Relaxed crystal structures

FePt2N (P4/nmm), relaxed in r2SCAN:
{"group": "P4/nmm", "origin": 2, "cell": {"a": 2.728, "c": 13.498}, "sites": [["Fe", "2c", 0.25, 0.25, 0.2266], ["Pt", "2c", 0.25, 0.25, 0.578], ["Pt", "2c", 0.25, 0.25, 0.9232], ["N", "2c", 0.25, 0.25, 0.7244]]}

FePd5N (Cmmm), relaxed in r2SCAN:
{"group": "Cmmm", "cell": {"a": 4.06, "b": 12.21, "c": 3.847}, "sites": [["Fe", "2a", 0, 0, 0], ["Pd", "2c", 0.5, 0, 0.5], ["Pd", "4i", 0, 0.3352, 0], ["Pd", "4j", 0, 0.1723, 0.5], ["N", "2d", 0, 0, 0.5]]}
